Relaxed structures from a DFT study of one He atom in hydrogenated amorphous carbon (a-C:H) with 36% H (modelled as C96H54)

They can include metastable forms, forms that only their symmetry keeps from distorting, and reference structures, such as a clean host or a free molecule. Many lattices were held, and may come from another functional. Learned potentials proposed many of the starting structures, and made any amorphous part.

A cell of the film with one added He (96 C, 54 H and 1 He atoms), relaxed in r2SCAN+rVV10:
151
Lattice="10.3163 0.1272 0.0438 0.1271 10.4999 -0.0639 0.0438 -0.0637 10.2282" pbc="T T T"
C 4.464 6.598 0.025
C 3.781 0.324 0.09
C 6.373 8.514 0.084
C 8.235 10.04 0.128
C 5.033 4.101 0.249
C 9.703 10.383 0.229
H 9.642 0.959 0.439
H 6.405 1.629 0.542
H 3.889 7.402 0.491
C 0.98 8.386 0.742
H 8.821 2.926 0.91
C 2.281 9.184 0.851
C 4.746 0.367 1.029
H 3.823 2.568 0.963
C 4.481 5.417 0.974
C 8.821 6.755 1.045
C 7.799 5.58 1.215
C 5.62 1.603 1.296
C 4.81 2.926 1.272
C 2.982 5.207 1.304
C 10.183 6.308 1.414
C 6.548 6.439 1.433
C 0.975 6.956 1.395
H 0.272 1.731 1.516
C 10.228 9.572 1.455
C 6.496 9.005 1.556
C 7.788 9.941 1.589
H 7.246 3.024 1.651
H 0.283 4.08 1.695
C 5.154 9.67 1.805
C 8.31 3.09 1.865
C 5.348 5.837 2.078
C 2.183 6.378 2.079
C 10.038 5.032 2.202
C 8.442 7.661 2.196
C 8.923 9.066 2.156
C 2.737 9.533 2.203
H 2.334 3.274 2.324
C 8.483 4.583 2.299
H 2.887 7.184 2.267
C 6.929 7.69 2.256
C 3.05 4.098 2.449
H 4.849 6.73 2.438
C 10.245 1.491 2.532
C 4.131 9.14 2.489
C 7.588 0.682 2.626
C 6.253 1.35 2.626
C 0.471 10.379 2.603
C 4.462 3.536 2.65
C 8.706 1.87 2.783
C 1.877 10.108 3.046
H 8.819 7.192 3.107
H 0.505 1.942 3.21
C 5.271 4.827 3.233
H 4.314 8.307 3.161
H 8.988 9.3 3.213
H 6.568 7.614 3.292
C 0.345 5.212 3.526
C 1.756 5.813 3.484
H 7.675 0.175 3.591
H 10.238 10.218 3.552
C 5.589 1.625 3.767
C 4.431 2.516 3.763
C 7.991 4.698 3.789
C 2.833 4.806 3.806
H 4.047 6.542 3.85
H 10.04 6.145 3.972
C 4.191 5.501 4.142
H 8.181 5.725 4.08
H 6.409 3.373 4.233
C 6.468 4.45 4.193
H 1.771 6.646 4.191
C 8.659 2.243 4.312
C 0.121 4.021 4.38
C 2.294 10.292 4.488
H 3.212 0.11 4.557
C 8.968 3.764 4.615
H 9.491 1.669 4.749
C 3.553 2.648 4.778
C 2.55 3.769 4.885
H 6.327 0.104 5.03
H 1.576 0.587 5.023
C 1.12 3.348 4.956
C 6.208 1.187 5.071
H 4.178 8.417 5.201
H 8.878 8.724 5.195
C 7.49 1.945 5.292
C 2.162 9.027 5.287
H 9.124 6.562 5.402
C 4.75 5.532 5.534
H 7.271 9.398 5.516
H 3.592 1.968 5.627
H 0.907 2.477 5.577
C 5.958 4.926 5.619
C 3.183 8.194 5.592
H 1.167 8.782 5.665
H 5.553 1.399 5.921
H 2.761 4.246 5.861
C 8.088 8.82 5.948
C 8.263 6.41 6.042
C 8.7 3.822 6.127
C 7.652 2.743 6.348
C 7.595 7.489 6.417
H 1.043 5.478 6.48
C 3.097 7.113 6.559
H 9.624 3.556 6.651
C 4.007 6.082 6.668
C 8.147 5.129 6.771
C 6.622 4.731 6.997
H 8.614 10.527 7.245
C 0.923 6.23 7.256
H 5.708 8.004 7.331
C 8.553 9.432 7.264
C 6.804 3.272 7.388
C 1.922 7.174 7.469
H 9.539 9.033 7.513
C 6.717 7.704 7.648
H 4.015 4.291 7.803
C 4.277 5.353 7.972
H 2.48 10.055 7.993
C 8.914 5.47 8.066
C 10.082 6.424 8.061
H 3.777 8.917 8.229
C 7.463 8.951 8.243
C 5.872 5.3 8.258
H 6.736 9.773 8.296
He 1.052 1.984 8.532
H 9.32 4.526 8.456
C 1.815 8.102 8.526
C 2.8 9.219 8.641
C 6.645 3.04 8.694
C 6.592 6.553 8.718
H 6.955 2.1 9.141
C 7.969 6.059 9.118
C 10.006 7.316 9.13
C 3.605 5.79 9.262
C 6.282 4.269 9.506
H 1.958 4.404 9.539
C 0.793 7.959 9.476
H 10.309 10.111 9.545
H 3.725 1.106 9.627
H 4.337 3.767 9.733
C 7.822 8.64 9.692
C 8.688 7.261 9.841
H 5.74 9.113 9.772
H 7.615 0.257 9.866
H 8.418 4.128 9.93
C 2.678 5.087 9.992
C 2.993 9.676 10.041
C 7.657 4.89 10.068
C 5.989 6.994 10.149

A cell of the film with one added He (96 C, 54 H and 1 He atoms), relaxed in r2SCAN+rVV10:
151
Lattice="10.3163 0.1272 0.0438 0.1271 10.4999 -0.0639 0.0438 -0.0637 10.2282" pbc="T T T"
C 4.461 6.599 0.023
C 3.771 0.326 0.099
C 6.371 8.516 0.084
C 8.235 10.04 0.131
C 5.033 4.103 0.247
C 9.703 10.383 0.232
H 9.642 0.959 0.441
H 6.4 1.626 0.537
H 3.885 7.402 0.488
C 0.976 8.385 0.747
H 8.822 2.928 0.91
C 2.277 9.181 0.858
C 4.741 0.367 1.032
H 3.822 2.572 0.961
C 4.48 5.418 0.972
C 8.819 6.755 1.046
C 7.797 5.581 1.215
C 5.617 1.603 1.294
C 4.809 2.928 1.27
C 2.98 5.208 1.302
C 10.181 6.308 1.414
C 6.546 6.441 1.432
C 0.972 6.956 1.397
H 0.273 1.729 1.515
C 10.227 9.572 1.459
H 7.246 3.023 1.649
C 6.494 9.006 1.557
C 7.787 9.941 1.591
H 0.282 4.08 1.696
C 5.152 9.67 1.807
C 8.31 3.091 1.864
C 5.345 5.838 2.075
C 2.181 6.378 2.078
C 10.036 5.033 2.202
C 8.44 7.661 2.197
C 8.921 9.066 2.159
C 2.735 9.532 2.209
H 2.333 3.276 2.323
C 8.482 4.584 2.298
H 2.886 7.185 2.264
C 6.927 7.69 2.256
C 3.049 4.099 2.448
H 4.846 6.731 2.436
C 10.246 1.491 2.532
C 4.129 9.141 2.493
C 7.588 0.684 2.627
C 6.253 1.353 2.623
C 4.461 3.538 2.648
C 0.469 10.38 2.607
C 8.708 1.871 2.783
H 8.816 7.192 3.108
C 1.875 10.108 3.051
H 0.506 1.944 3.209
C 5.27 4.829 3.231
H 4.314 8.307 3.165
H 8.985 9.3 3.216
H 6.565 7.614 3.292
C 0.345 5.214 3.525
C 1.756 5.815 3.483
H 7.67 0.179 3.594
H 10.235 10.221 3.556
C 5.59 1.632 3.763
C 4.429 2.518 3.759
C 7.99 4.7 3.789
C 2.832 4.809 3.805
H 4.046 6.544 3.849
H 10.04 6.148 3.971
C 4.19 5.503 4.141
H 8.181 5.727 4.078
H 6.408 3.376 4.231
C 6.468 4.452 4.192
H 1.771 6.649 4.19
C 8.662 2.246 4.311
C 0.122 4.025 4.379
C 2.292 10.294 4.493
H 3.211 0.111 4.561
C 8.969 3.768 4.614
H 9.494 1.673 4.748
C 3.552 2.65 4.774
C 2.55 3.77 4.882
H 1.576 0.591 5.027
C 1.12 3.35 4.955
H 6.298 0.121 5.065
C 6.205 1.208 5.072
H 4.176 8.419 5.204
H 8.878 8.727 5.196
C 7.494 1.952 5.29
C 2.161 9.031 5.294
H 9.121 6.567 5.401
C 4.749 5.534 5.533
H 7.275 9.407 5.514
H 3.59 1.969 5.622
H 0.907 2.479 5.575
C 5.957 4.928 5.618
C 3.181 8.197 5.597
H 1.166 8.787 5.674
H 5.553 1.463 5.907
H 2.762 4.247 5.859
C 8.088 8.825 5.947
C 8.261 6.415 6.042
C 8.703 3.827 6.126
C 7.657 2.747 6.348
C 7.592 7.494 6.416
H 1.039 5.482 6.479
C 3.096 7.114 6.562
H 9.628 3.566 6.65
C 4.005 6.083 6.668
C 8.146 5.134 6.77
C 6.622 4.734 6.995
H 8.618 10.528 7.248
C 0.92 6.232 7.256
H 5.707 8.011 7.333
C 8.555 9.433 7.265
He 4.638 0.263 7.413
C 6.806 3.275 7.386
C 1.921 7.173 7.472
H 9.541 9.032 7.512
C 6.716 7.708 7.648
H 4.016 4.29 7.801
C 4.276 5.352 7.97
H 2.494 10.04 7.993
C 8.911 5.473 8.065
C 10.08 6.426 8.062
C 7.465 8.952 8.245
C 5.871 5.301 8.257
H 3.777 8.892 8.252
H 6.743 9.776 8.3
H 9.317 4.528 8.454
C 1.813 8.097 8.533
C 6.645 3.042 8.691
C 6.59 6.555 8.717
C 2.801 9.208 8.651
H 6.957 2.103 9.139
C 7.967 6.061 9.118
C 10.002 7.316 9.132
C 3.603 5.789 9.26
C 6.281 4.271 9.504
H 1.958 4.4 9.538
C 0.79 7.957 9.481
H 10.31 10.109 9.549
H 3.707 1.111 9.643
H 4.336 3.768 9.731
C 7.822 8.64 9.693
C 8.686 7.262 9.842
H 5.739 9.117 9.772
H 7.616 0.257 9.868
H 8.417 4.13 9.929
C 2.676 5.086 9.99
C 2.988 9.674 10.048
C 7.655 4.891 10.068
C 5.986 6.996 10.148

A cell of the film with one added He (96 C, 54 H and 1 He atoms), relaxed in r2SCAN+rVV10:
151
Lattice="10.3163 0.1272 0.0438 0.1271 10.4999 -0.0639 0.0438 -0.0637 10.2282" pbc="T T T"
C 4.462 6.595 0.024
C 3.776 0.325 0.098
C 6.371 8.512 0.085
C 8.235 10.038 0.127
C 5.036 4.099 0.247
C 9.703 10.381 0.231
H 9.641 0.957 0.439
H 6.405 1.624 0.538
H 3.887 7.398 0.49
C 0.979 8.383 0.746
H 8.814 2.924 0.907
C 2.279 9.181 0.858
C 4.745 0.366 1.033
H 3.826 2.567 0.96
C 4.482 5.413 0.973
C 8.821 6.754 1.045
C 7.799 5.579 1.214
C 5.621 1.601 1.294
C 4.812 2.923 1.27
C 2.983 5.202 1.303
C 10.182 6.305 1.414
C 6.547 6.438 1.431
C 0.975 6.951 1.395
H 0.271 1.732 1.509
C 10.228 9.572 1.459
C 6.494 9.004 1.555
C 7.786 9.94 1.586
H 7.243 3.024 1.654
H 0.28 4.075 1.685
C 5.153 9.669 1.806
C 8.307 3.089 1.863
C 5.348 5.833 2.076
C 2.183 6.372 2.08
C 10.039 5.026 2.198
C 8.441 7.661 2.195
C 8.919 9.067 2.156
C 2.736 9.529 2.21
H 2.337 3.266 2.32
C 8.483 4.581 2.296
H 2.888 7.178 2.267
C 6.928 7.688 2.254
C 3.053 4.091 2.447
H 4.848 6.726 2.437
C 10.248 1.495 2.527
C 4.131 9.136 2.489
C 7.589 0.682 2.623
C 6.256 1.35 2.623
C 4.464 3.532 2.648
C 0.472 10.385 2.607
C 8.708 1.87 2.78
H 8.812 7.189 3.104
C 1.88 10.109 3.054
H 0.506 1.95 3.202
C 5.273 4.823 3.231
H 4.318 8.296 3.152
H 8.976 9.307 3.211
H 6.567 7.612 3.291
C 0.349 5.2 3.522
C 1.758 5.803 3.484
H 7.676 0.176 3.588
H 10.232 10.235 3.554
C 5.593 1.626 3.765
C 4.434 2.514 3.762
C 7.993 4.696 3.787
C 2.834 4.797 3.804
H 4.044 6.535 3.846
H 10.037 6.122 3.974
He 0.243 8.017 3.957
C 4.191 5.496 4.14
H 8.183 5.722 4.077
H 6.41 3.371 4.232
C 6.47 4.448 4.192
H 1.782 6.626 4.2
C 8.661 2.241 4.31
C 0.125 4.011 4.377
H 3.237 0.126 4.53
C 2.318 10.312 4.491
C 8.97 3.761 4.613
H 9.493 1.666 4.746
C 3.559 2.646 4.779
C 2.553 3.763 4.885
H 6.333 0.106 5.02
H 1.614 0.624 5.015
C 1.122 3.341 4.959
C 6.212 1.187 5.068
H 4.179 8.366 5.148
H 8.802 8.756 5.167
C 7.493 1.945 5.291
C 2.201 9.075 5.337
H 9.109 6.575 5.393
C 4.75 5.53 5.533
H 3.604 1.969 5.63
H 0.909 2.476 5.588
C 5.958 4.924 5.618
C 3.197 8.198 5.593
H 7.197 9.394 5.558
H 1.23 8.884 5.797
H 5.556 1.394 5.918
H 2.764 4.243 5.859
C 8.041 8.826 5.947
C 8.254 6.415 6.04
C 8.702 3.824 6.124
C 7.655 2.744 6.346
C 7.577 7.487 6.418
H 1.048 5.489 6.476
H 9.626 3.559 6.65
C 3.105 7.122 6.565
C 4.008 6.083 6.668
C 8.148 5.132 6.768
C 6.624 4.73 6.996
H 8.603 10.523 7.243
C 0.926 6.239 7.254
H 5.696 8.001 7.342
C 8.536 9.429 7.257
C 6.807 3.272 7.386
C 1.927 7.181 7.472
H 9.523 9.021 7.488
C 6.706 7.7 7.653
H 4.015 4.289 7.799
C 4.277 5.35 7.97
H 2.465 10.067 8.008
C 8.915 5.473 8.062
C 10.084 6.429 8.058
H 3.77 8.935 8.229
C 7.456 8.947 8.245
C 5.873 5.297 8.258
H 6.729 9.769 8.299
H 9.324 4.53 8.452
C 1.816 8.106 8.531
C 2.794 9.227 8.648
C 6.648 3.038 8.692
C 6.59 6.55 8.72
H 6.959 2.099 9.139
C 7.97 6.059 9.117
C 10.005 7.318 9.13
C 3.605 5.785 9.261
C 6.285 4.267 9.504
H 1.96 4.396 9.538
C 0.792 7.959 9.48
H 10.312 10.108 9.548
H 3.721 1.105 9.634
H 4.34 3.765 9.731
C 7.82 8.638 9.691
C 8.688 7.26 9.84
H 5.737 9.11 9.773
H 7.618 0.255 9.863
H 8.421 4.128 9.927
C 2.678 5.081 9.99
C 2.989 9.677 10.05
C 7.659 4.889 10.066
C 5.987 6.991 10.15

A cell of the film with one added He (96 C, 54 H and 1 He atoms), relaxed in r2SCAN+rVV10:
151
Lattice="10.3163 0.1272 0.0438 0.1271 10.4999 -0.0639 0.0438 -0.0637 10.2282" pbc="T T T"
C 4.46 6.599 0.016
C 3.774 0.321 0.097
C 6.368 8.517 0.081
C 8.231 10.038 0.138
C 5.029 4.102 0.24
C 9.698 10.379 0.237
H 9.641 0.955 0.444
H 6.404 1.621 0.541
H 3.887 7.403 0.483
C 0.972 8.383 0.749
H 8.808 2.921 0.907
C 2.272 9.183 0.859
C 4.74 0.365 1.034
H 3.824 2.566 0.956
C 4.477 5.416 0.965
C 8.818 6.749 1.042
C 7.795 5.576 1.208
C 5.618 1.6 1.295
C 4.81 2.925 1.266
C 2.979 5.205 1.295
C 10.179 6.302 1.41
C 6.545 6.436 1.419
C 0.97 6.951 1.395
H 0.268 1.728 1.516
C 10.22 9.567 1.461
C 6.489 9.001 1.557
C 7.783 9.936 1.596
H 7.237 3.022 1.654
H 0.277 4.071 1.687
C 5.146 9.668 1.809
C 8.301 3.086 1.863
C 5.345 5.835 2.066
C 2.179 6.373 2.073
C 10.034 5.024 2.195
C 6.926 7.68 2.245
C 8.438 7.653 2.192
C 8.916 9.058 2.162
C 2.726 9.534 2.213
H 2.333 3.269 2.316
C 8.478 4.58 2.294
H 2.883 7.18 2.26
C 3.049 4.093 2.442
H 4.848 6.729 2.427
C 10.239 1.489 2.531
C 4.121 9.14 2.492
C 7.585 0.678 2.63
C 6.251 1.346 2.627
C 4.461 3.533 2.644
C 0.458 10.377 2.606
C 8.701 1.868 2.782
H 8.81 7.183 3.104
H 4.304 8.294 3.148
C 1.861 10.103 3.055
H 0.499 1.939 3.21
C 5.268 4.826 3.224
H 8.981 9.285 3.221
H 6.568 7.582 3.273
C 0.342 5.205 3.517
C 1.752 5.807 3.476
H 7.673 0.175 3.595
H 10.221 10.221 3.554
C 5.585 1.617 3.768
C 4.429 2.512 3.759
C 7.987 4.698 3.785
C 2.829 4.803 3.798
H 4.038 6.54 3.83
H 10.037 6.141 3.959
C 4.185 5.502 4.13
H 8.179 5.725 4.076
H 6.402 3.377 4.235
C 6.463 4.454 4.188
H 1.764 6.64 4.183
C 8.654 2.242 4.31
C 0.117 4.019 4.376
C 2.25 10.292 4.502
H 3.176 0.087 4.586
C 8.963 3.764 4.612
H 9.486 1.669 4.748
C 3.549 2.644 4.773
C 2.548 3.767 4.879
He 5.853 8.478 4.899
H 6.33 0.096 5.048
H 1.545 0.611 5.011
C 1.116 3.349 4.955
C 6.206 1.18 5.074
H 4.035 8.375 5.093
C 7.485 1.945 5.29
H 9.109 8.682 5.318
C 2.08 9.047 5.33
H 9.169 6.535 5.412
C 4.743 5.544 5.522
H 7.533 9.458 5.461
H 3.586 1.964 5.621
H 0.904 2.482 5.582
C 5.953 4.94 5.61
C 3.087 8.178 5.571
H 1.103 8.868 5.782
H 5.55 1.397 5.923
H 2.762 4.245 5.854
C 8.292 6.411 6.037
C 8.252 8.83 5.984
C 8.694 3.823 6.123
C 7.644 2.748 6.343
C 7.67 7.515 6.419
H 1.04 5.472 6.488
H 9.617 3.555 6.648
C 3.067 7.112 6.552
C 3.997 6.097 6.655
C 8.144 5.133 6.764
C 6.618 4.742 6.985
C 0.918 6.221 7.266
H 5.755 8.027 7.288
C 8.619 9.453 7.324
H 8.661 10.549 7.295
C 6.794 3.281 7.377
C 1.914 7.165 7.482
C 6.756 7.726 7.628
H 9.594 9.08 7.639
H 4.016 4.306 7.785
C 4.276 5.367 7.959
H 2.469 10.049 8.003
C 8.908 5.467 8.064
C 10.078 6.417 8.069
C 5.869 5.314 8.245
H 3.77 8.914 8.235
C 7.486 8.965 8.25
H 6.759 9.789 8.294
H 9.31 4.52 8.451
C 1.811 8.094 8.537
C 2.793 9.213 8.649
C 6.633 3.049 8.683
C 6.596 6.564 8.703
H 6.938 2.107 9.131
C 7.965 6.06 9.114
C 10.002 7.31 9.136
C 3.602 5.794 9.253
C 6.275 4.277 9.496
H 1.954 4.406 9.527
C 0.788 7.952 9.485
H 3.719 1.1 9.631
H 10.304 10.104 9.553
H 4.331 3.766 9.726
C 7.82 8.641 9.699
C 8.684 7.259 9.842
H 5.739 9.12 9.768
H 7.611 0.256 9.878
H 8.408 4.124 9.92
C 2.675 5.087 9.981
C 2.986 9.673 10.049
C 7.65 4.889 10.061
C 5.985 6.998 10.137

A cell of the film with one added He (96 C, 54 H and 1 He atoms), relaxed in r2SCAN+rVV10:
151
Lattice="10.3163 0.1272 0.0438 0.1271 10.4999 -0.0639 0.0438 -0.0637 10.2282" pbc="T T T"
C 4.438 6.591 0.021
C 3.755 0.317 0.086
C 6.347 8.507 0.08
C 8.21 10.032 0.124
C 5.008 4.094 0.246
C 9.677 10.376 0.225
H 9.618 0.952 0.433
H 6.379 1.622 0.538
H 3.864 7.394 0.487
C 0.954 8.379 0.738
C 2.256 9.177 0.847
H 8.793 2.918 0.907
C 4.721 0.359 1.024
H 3.797 2.561 0.959
C 4.456 5.41 0.97
C 8.796 6.747 1.042
C 7.773 5.573 1.212
C 5.594 1.596 1.292
C 4.784 2.918 1.269
C 2.957 5.2 1.301
C 10.157 6.301 1.411
C 6.522 6.432 1.429
C 0.949 6.949 1.392
H 0.245 1.723 1.511
C 10.203 9.564 1.451
H 7.219 3.017 1.649
C 6.471 8.998 1.552
C 7.763 9.933 1.585
H 0.257 4.073 1.692
C 5.129 9.663 1.8
C 8.283 3.083 1.862
C 5.322 5.829 2.074
C 2.157 6.37 2.076
C 10.012 5.025 2.199
C 8.417 7.654 2.193
C 8.897 9.059 2.152
C 2.712 9.526 2.199
H 2.308 3.267 2.321
C 8.457 4.576 2.296
H 2.862 7.177 2.264
C 6.903 7.683 2.252
C 3.025 4.09 2.446
H 4.823 6.722 2.435
C 10.219 1.483 2.528
C 4.105 9.133 2.484
C 7.562 0.675 2.623
C 6.227 1.343 2.622
C 4.437 3.528 2.647
C 0.445 10.372 2.599
C 8.68 1.862 2.78
C 1.852 10.101 3.042
H 8.793 7.185 3.103
H 0.479 1.935 3.206
C 5.246 4.819 3.229
H 4.289 8.299 3.156
H 8.962 9.294 3.209
H 6.542 7.607 3.288
C 0.319 5.204 3.522
C 1.731 5.806 3.481
H 10.213 10.21 3.549
H 7.649 0.168 3.587
C 5.563 1.618 3.763
C 4.405 2.508 3.759
C 7.965 4.691 3.786
C 2.807 4.799 3.803
H 4.022 6.534 3.846
H 10.015 6.138 3.969
C 4.165 5.494 4.139
H 8.155 5.717 4.077
H 6.383 3.366 4.229
C 6.443 4.442 4.19
H 1.745 6.639 4.188
C 8.633 2.235 4.308
C 0.095 4.014 4.377
C 2.269 10.284 4.484
H 3.188 0.101 4.553
C 8.942 3.756 4.612
H 9.465 1.661 4.745
C 3.527 2.64 4.774
C 2.524 3.761 4.881
H 6.299 0.096 5.027
H 1.553 0.581 5.019
C 1.094 3.34 4.952
C 6.182 1.179 5.068
H 4.152 8.409 5.197
H 8.859 8.713 5.194
C 7.464 1.937 5.289
C 2.137 9.02 5.283
H 9.1 6.553 5.4
C 4.725 5.525 5.531
H 7.254 9.391 5.508
H 3.566 1.96 5.623
H 0.881 2.469 5.573
C 5.932 4.918 5.615
C 3.157 8.187 5.589
H 1.141 8.776 5.662
H 5.526 1.392 5.917
H 2.735 4.238 5.858
C 8.067 8.811 5.944
C 8.238 6.401 6.039
C 8.674 3.814 6.124
C 7.626 2.735 6.345
C 7.571 7.481 6.413
H 1.019 5.47 6.478
H 9.598 3.548 6.647
C 3.071 7.106 6.556
C 3.981 6.075 6.665
C 8.122 5.121 6.768
C 6.597 4.723 6.993
H 8.591 10.519 7.241
C 0.898 6.222 7.253
H 5.684 7.997 7.326
C 8.529 9.424 7.261
C 6.778 3.265 7.384
C 1.897 7.167 7.465
H 9.514 9.025 7.511
C 6.692 7.697 7.643
H 3.989 4.284 7.799
C 4.252 5.345 7.968
H 2.446 10.05 7.991
C 8.888 5.461 8.063
C 10.057 6.415 8.058
H 3.747 8.917 8.219
C 7.438 8.943 8.239
C 5.847 5.292 8.255
H 6.712 9.766 8.291
He 1.084 2.01 8.497
H 9.295 4.517 8.453
C 1.789 8.095 8.521
C 2.771 9.214 8.636
C 6.62 3.033 8.691
C 6.567 6.545 8.714
H 6.931 2.093 9.138
C 7.944 6.051 9.115
C 9.98 7.308 9.127
C 3.58 5.783 9.259
C 6.257 4.262 9.502
H 1.932 4.398 9.536
C 0.767 7.951 9.473
H 10.284 10.102 9.541
H 3.7 1.099 9.623
H 4.311 3.76 9.729
C 7.796 8.632 9.688
C 8.663 7.253 9.837
H 5.714 9.105 9.768
H 7.59 0.249 9.862
H 8.392 4.12 9.927
C 2.652 5.08 9.988
C 2.967 9.67 10.037
C 7.631 4.882 10.065
C 5.963 6.986 10.145

A cell of the film with one added He (96 C, 54 H and 1 He atoms), relaxed in r2SCAN+rVV10:
151
Lattice="10.3163 0.1272 0.0438 0.1271 10.4999 -0.0639 0.0438 -0.0637 10.2282" pbc="T T T"
C 4.482 6.602 0.026
C 3.792 0.329 0.103
C 6.392 8.519 0.088
C 8.256 10.043 0.134
C 9.724 10.385 0.235
C 5.053 4.105 0.25
H 9.664 0.961 0.443
H 6.421 1.629 0.541
H 3.906 7.405 0.492
C 0.998 8.387 0.749
H 8.844 2.931 0.913
C 2.298 9.184 0.861
C 4.762 0.37 1.035
H 3.843 2.574 0.965
C 4.501 5.421 0.975
C 8.84 6.758 1.049
C 7.817 5.584 1.218
C 5.638 1.606 1.297
C 4.83 2.93 1.274
C 3.001 5.211 1.305
C 10.201 6.311 1.417
C 6.567 6.444 1.434
C 0.993 6.958 1.399
H 0.294 1.732 1.518
C 10.248 9.575 1.461
C 6.515 9.009 1.56
C 7.808 9.944 1.594
H 7.267 3.026 1.651
H 0.303 4.083 1.699
C 5.173 9.673 1.81
C 8.331 3.094 1.867
C 5.366 5.841 2.079
C 2.202 6.381 2.081
C 10.057 5.036 2.204
C 8.461 7.664 2.2
C 8.942 9.069 2.162
C 2.756 9.536 2.212
H 2.354 3.278 2.327
C 8.503 4.587 2.301
H 2.907 7.188 2.267
C 6.948 7.693 2.259
H 4.867 6.734 2.439
C 10.267 1.494 2.534
C 3.07 4.102 2.451
C 4.15 9.144 2.496
C 7.609 0.688 2.63
C 6.275 1.356 2.626
C 0.49 10.383 2.609
C 4.482 3.541 2.651
C 8.729 1.875 2.786
H 8.837 7.194 3.11
C 1.896 10.112 3.054
H 0.527 1.947 3.211
C 5.291 4.832 3.234
H 4.335 8.309 3.167
H 9.007 9.303 3.219
H 6.586 7.616 3.295
C 0.366 5.218 3.528
C 1.777 5.818 3.486
H 7.693 0.182 3.596
H 10.255 10.224 3.558
C 5.611 1.634 3.766
C 4.451 2.521 3.763
C 8.011 4.704 3.791
C 2.853 4.811 3.808
H 4.067 6.547 3.852
H 10.061 6.151 3.973
C 4.211 5.506 4.144
H 8.201 5.73 4.08
H 6.429 3.379 4.234
C 6.489 4.455 4.195
H 1.792 6.652 4.192
C 8.683 2.25 4.313
C 0.143 4.028 4.382
C 2.312 10.297 4.497
H 3.231 0.115 4.566
C 8.99 3.771 4.617
H 9.515 1.677 4.751
C 3.573 2.653 4.778
C 2.571 3.773 4.886
H 1.595 0.593 5.03
C 1.14 3.354 4.957
H 6.327 0.121 5.059
C 6.228 1.208 5.073
H 4.196 8.421 5.206
H 8.894 8.732 5.196
C 7.516 1.954 5.292
C 2.181 9.034 5.297
H 9.14 6.571 5.402
C 4.769 5.537 5.536
H 7.29 9.41 5.52
H 3.611 1.972 5.626
H 0.927 2.482 5.578
C 5.977 4.931 5.621
C 3.202 8.2 5.6
H 1.187 8.79 5.678
H 5.576 1.453 5.911
H 2.783 4.25 5.862
C 8.28 6.418 6.044
C 8.105 8.828 5.95
C 8.723 3.83 6.129
C 7.677 2.75 6.35
C 7.611 7.497 6.419
H 1.059 5.485 6.48
C 3.116 7.117 6.565
H 9.648 3.569 6.653
C 4.026 6.086 6.671
C 8.166 5.137 6.773
C 6.643 4.736 6.998
C 0.94 6.236 7.258
H 5.726 8.014 7.338
C 8.575 9.436 7.268
H 8.638 10.531 7.251
He 4.642 0.318 7.449
C 6.826 3.277 7.388
C 1.941 7.176 7.475
H 9.56 9.035 7.513
C 6.735 7.711 7.652
H 4.036 4.294 7.804
C 4.297 5.355 7.973
H 2.514 10.043 7.995
C 8.931 5.476 8.068
C 10.1 6.429 8.065
C 7.486 8.955 8.248
C 5.892 5.304 8.26
H 3.798 8.895 8.253
H 6.763 9.778 8.303
H 9.338 4.532 8.457
C 1.834 8.1 8.536
C 6.665 3.044 8.694
C 6.611 6.558 8.72
C 2.822 9.21 8.654
H 6.975 2.104 9.142
C 7.987 6.064 9.121
C 10.023 7.319 9.135
C 3.624 5.792 9.263
C 6.302 4.273 9.507
H 1.979 4.403 9.541
C 0.811 7.959 9.484
H 3.727 1.116 9.649
H 10.33 10.111 9.551
H 4.357 3.771 9.734
C 7.842 8.643 9.697
C 8.706 7.265 9.845
H 5.76 9.12 9.776
H 7.637 0.26 9.872
H 8.438 4.132 9.932
C 2.697 5.088 9.993
C 7.676 4.894 10.07
C 3.009 9.677 10.051
C 6.007 6.999 10.151
